Relaxed structures: Fm-3m Au(110) on Fm-3m Co2FeGa(110)

2 cells of Au(110) on 1 of Co2FeGa(110), with [001] along [1-10]; the film is strained by −2.8% and −2.8% in the plane and +4.6% along its normal. The learned potential PET-MAD placed the film on the substrate, for up to three pairs of terminations. DFT then relaxed up to 6 Å on each side of the interface, with the rest of the substrate held and the rest of the film rigid, and the same atoms of each slab alone.

The interface (Au16Co12Fe6Ga6), relaxed in r2SCAN+rVV10:
40
Lattice="3.9973 0 0 0 5.653 0 0 0 35.84" pbc="T T F"
Ga 1.999 0 6.561
Co 0 1.413 6.561
Fe 1.999 2.827 6.561
Co 0 4.24 6.561
Fe 0 0 8.559
Co 1.999 1.413 8.559
Ga 0 2.827 8.559
Co 1.999 4.24 8.559
Ga 1.999 0 10.558
Co 0 1.413 10.558
Fe 1.999 2.827 10.558
Co 0 4.24 10.558
Fe 3.991 0 12.559
Co 1.992 1.415 12.552
Ga 3.992 2.827 12.56
Co 1.992 4.239 12.552
Ga 1.989 0 14.521
Fe 1.99 2.827 14.539
Co 3.988 1.418 14.582
Co 3.988 4.235 14.582
Co 1.992 1.419 16.482
Co 1.992 4.234 16.482
Fe 3.979 0 16.556
Ga 3.978 2.827 16.665
Au 1.902 0 18.636
Au 1.869 2.826 18.668
Au 3.889 1.409 20.141
Au 3.889 4.245 20.141
Au 1.888 0.001 21.66
Au 1.888 2.828 21.663
Au 3.884 1.415 23.171
Au 3.884 4.242 23.171
Au 1.882 0.003 24.681
Au 1.882 2.829 24.681
Au 3.881 1.418 26.192
Au 3.881 4.244 26.192
Au 1.884 0.002 27.796
Au 1.884 2.829 27.796
Au 3.885 1.415 29.188
Au 3.885 4.241 29.188

The strained slab of Fm-3m Au(110) alone (Au16), relaxed in r2SCAN+rVV10:
16
Lattice="3.9973 0 0 0 5.653 0 0 0 24" pbc="T T F"
Au 1.787 0.009 6.76
Au 1.787 2.836 6.76
Au 3.785 1.422 8.15
Au 3.785 4.249 8.15
Au 1.786 0.009 9.741
Au 1.786 2.836 9.741
Au 3.784 1.422 11.231
Au 3.784 4.249 11.231
Au 1.786 0.009 12.772
Au 1.786 2.835 12.772
Au 3.784 1.424 14.283
Au 3.784 4.25 14.283
Au 1.787 0.008 15.887
Au 1.787 2.835 15.887
Au 3.788 1.421 17.279
Au 3.788 4.247 17.279
